Relaxed surfaces of P2B2H7F3 (P1)

Miller indices refer to the conventional cell with roughly a = 8.2 Å, b = 4.8 Å, c = 5.0 Å, alpha = 118.8°, beta = 97.6°, gamma = 65.7°. A slab's termination, or an adsorbate's site, needn't be the most stable one. Unless it was free, the lattice is the bulk crystal's, which may come from another functional.

A (110) slab (6 B, 9 F, 21 H and 6 P atoms), relaxed in r2SCAN+rVV10 with the first 14 atoms held:
42
Lattice="4.9265 0 0 1.3625 7.5271 0 0 0 24.9009" pbc="T T F"
H 3.626 0.338 11.038
H 2.915 6.4 11.24
H 1.177 5.052 11.315
F 3.229 3.542 11.644
H 1.197 2.033 11.659
P 1.733 6.161 11.954
B 4.137 0.156 12.116
P 5.119 1.749 12.602
B 3.888 3.349 12.851
H 4.698 7.441 12.986
F 4.618 4.484 13.202
H 2.205 5.661 13.174
H 0.951 1.543 13.765
F 2.995 3.016 13.863
H 1.298 1.052 6.822
H 3.764 5.786 7.002
H 5.48 7.142 7.023
F 1.087 4.289 7.233
H 3.822 2.65 7.563
P 4.297 6.86 7.723
B 1.767 0.846 7.914
P 2.751 2.423 8.446
B 1.571 4.083 8.523
H 0.945 0.585 8.756
F 2.318 5.182 8.94
H 4.77 6.267 8.899
F 5.47 3.822 9.414
H 3.426 2.237 9.662
H 2.559 7.199 15.138
H 3.531 4.338 15.622
H 5.286 5.657 15.566
F 0.712 2.868 15.806
H 3.607 1.34 16.084
P 4.075 5.463 16.242
B 2.931 7.005 16.271
P 2.499 1.051 16.902
H 2.029 6.768 17.033
B 1.268 2.678 17.074
F 1.996 3.79 17.466
H 4.489 5.004 17.499
F 5.227 2.351 18.001
H 3.134 0.788 18.127

A (01-1) slab (6 B, 9 F, 21 H and 6 P atoms), relaxed in r2SCAN+rVV10 with the first 14 atoms held:
42
Lattice="4.8849 0 0 2.1292 7.8591 0 0 0 25.4594" pbc="T T F"
H 4.897 5.356 10.894
H 5.138 2.252 11.668
F 3.034 0.62 11.802
H 1.777 5.617 12.138
P 5.262 5.667 12.216
F 3.272 7.543 12.69
B 4.661 7.547 12.708
P 5.212 2.586 13.027
H 1.679 2.366 13.325
H 3.378 4.332 13.373
B 4.582 4.348 13.456
H 4.541 1.54 13.664
F 5.146 7.804 13.985
H 4.976 4.618 14.565
H 2.544 3.782 6.826
H 2.88 0.753 7.646
F 2.756 6.927 7.553
H 4.286 4.12 8.059
P 2.884 4.152 8.143
F 5.73 6.01 8.42
B 2.232 6.066 8.496
P 2.857 1.068 9.013
H 1.011 2.816 9.278
H 4.175 0.813 9.409
B 2.213 2.841 9.396
H 2.114 0.023 9.564
F 2.652 6.395 9.777
H 2.572 3.147 10.502
H 2.68 6.968 15.093
F 0.829 2.213 15.804
H 2.772 3.798 15.934
P 2.936 7.32 16.432
H 4.338 7.286 16.449
F 3.7 1.409 16.526
B 5.07 1.385 16.734
P 2.916 4.256 17.249
H 5.89 5.92 17.438
H 4.294 4.126 17.469
B 2.193 5.991 17.624
F 0.521 1.751 18.021
H 2.366 3.213 18.006
H 2.484 6.261 18.758

A (101) slab (8 B, 12 F, 28 H and 8 P atoms), relaxed in r2SCAN+rVV10 with the first 21 atoms held:
56
Lattice="4.9757 0 0 -0.8235 8.2874 0 0 0 28.643" pbc="T T F"
F 2.184 0.508 11.815
P 2.041 5.84 11.781
H 0.798 6.008 12.404
F 4.256 1.09 12.605
H 2.9 6.582 12.601
B 2.895 1.036 12.884
P 2.266 2.957 13.119
H 0.913 2.996 13.502
F 2.666 0.297 14.043
H 2.89 3.532 14.237
H 0.228 0.178 14.406
H 4.342 5.426 14.428
H 1.223 5.872 15.07
B 0.042 5.879 15.321
F 4.631 2.375 15.608
P -0.488 7.707 15.574
H 3.244 7.875 16.197
H 1.195 0.162 16.394
F 1.727 2.957 16.398
B 0.366 2.904 16.677
P -0.263 4.824 16.912
H 4.579 1.698 6.796
H -0.14 4.761 6.924
H 1.386 2.166 7.614
B 0.188 2.116 7.759
P 4.585 3.919 8.016
F 3.821 6.805 8.069
H 3.217 4.121 8.25
F 0.943 7.414 8.766
H 0.192 4.621 9.08
B -0.405 7.377 9.081
P 4.767 1.017 9.296
H 3.398 1.053 9.612
F -0.6 6.688 10.285
H 0.356 1.569 10.457
H 1.884 3.554 10.638
H 1.93 6.598 10.613
H 3.745 3.997 11.267
B 2.566 4.009 11.524
H 3.358 4.859 17.287
F 0.139 2.162 17.837
H 0.35 5.397 18.038
H 2.668 2.157 18.246
H 1.743 7.416 18.259
H 3.617 7.801 18.882
B 2.44 7.846 19.146
P 2.793 1.401 19.412
F 2.128 4.342 19.352
H 1.573 1.61 20.07
H 3.692 2.124 20.207
F 4.132 4.902 20.313
B 2.761 4.814 20.498
P 2.119 6.761 20.713
H 0.764 6.823 21.089
F 2.424 4.085 21.609
H 2.721 7.343 21.848

A (010) slab (6 B, 9 F, 21 H and 6 P atoms), relaxed in r2SCAN+rVV10 with the first 16 atoms held:
42
Lattice="4.9265 0 0 -1.1917 8.0547 0 0 0 25.6589" pbc="T T F"
F 3.229 7.245 10.762
H 3.397 1.798 10.956
F 0.883 0.809 11.596
H 1.197 5.968 11.565
H 3.626 4.199 11.923
B -1.038 7.713 11.891
P 0.193 6.22 12.517
H 1.553 3.056 12.863
B 4.137 4.608 12.937
F 2.995 7.96 12.927
H -0.185 1.947 13.632
P 0.371 3.227 13.596
H 0.951 6.653 13.615
H 3.335 4.857 13.805
F 1.867 0.833 14.703
H 0.843 3.44 14.897
F 0.457 5.755 7.172
H 3.326 4.232 7.301
F 2.055 7.314 7.714
B 1.355 6.2 8.107
H 0.964 2.717 8.328
P 2.642 4.639 8.457
H 4.033 1.544 8.878
B 1.695 3.125 9.193
H 3.714 5.032 9.276
F 0.727 6.413 9.354
H 2.324 0.399 9.654
P 2.876 1.68 9.655
H 1.101 3.441 10.202
H 3.516 7.418 15.139
F 3.339 2.34 15.609
B 2.587 1.189 15.813
H 1.111 5.64 15.902
P 2.668 7.691 16.225
H 4.038 4.476 16.36
B 1.755 6.091 16.811
F 1.791 1.352 16.951
H 4.78 0.026 17.215
P 3.056 4.777 17.309
H 2.562 3.518 17.687
H 1.115 6.334 17.805
H 3.818 5.156 18.426
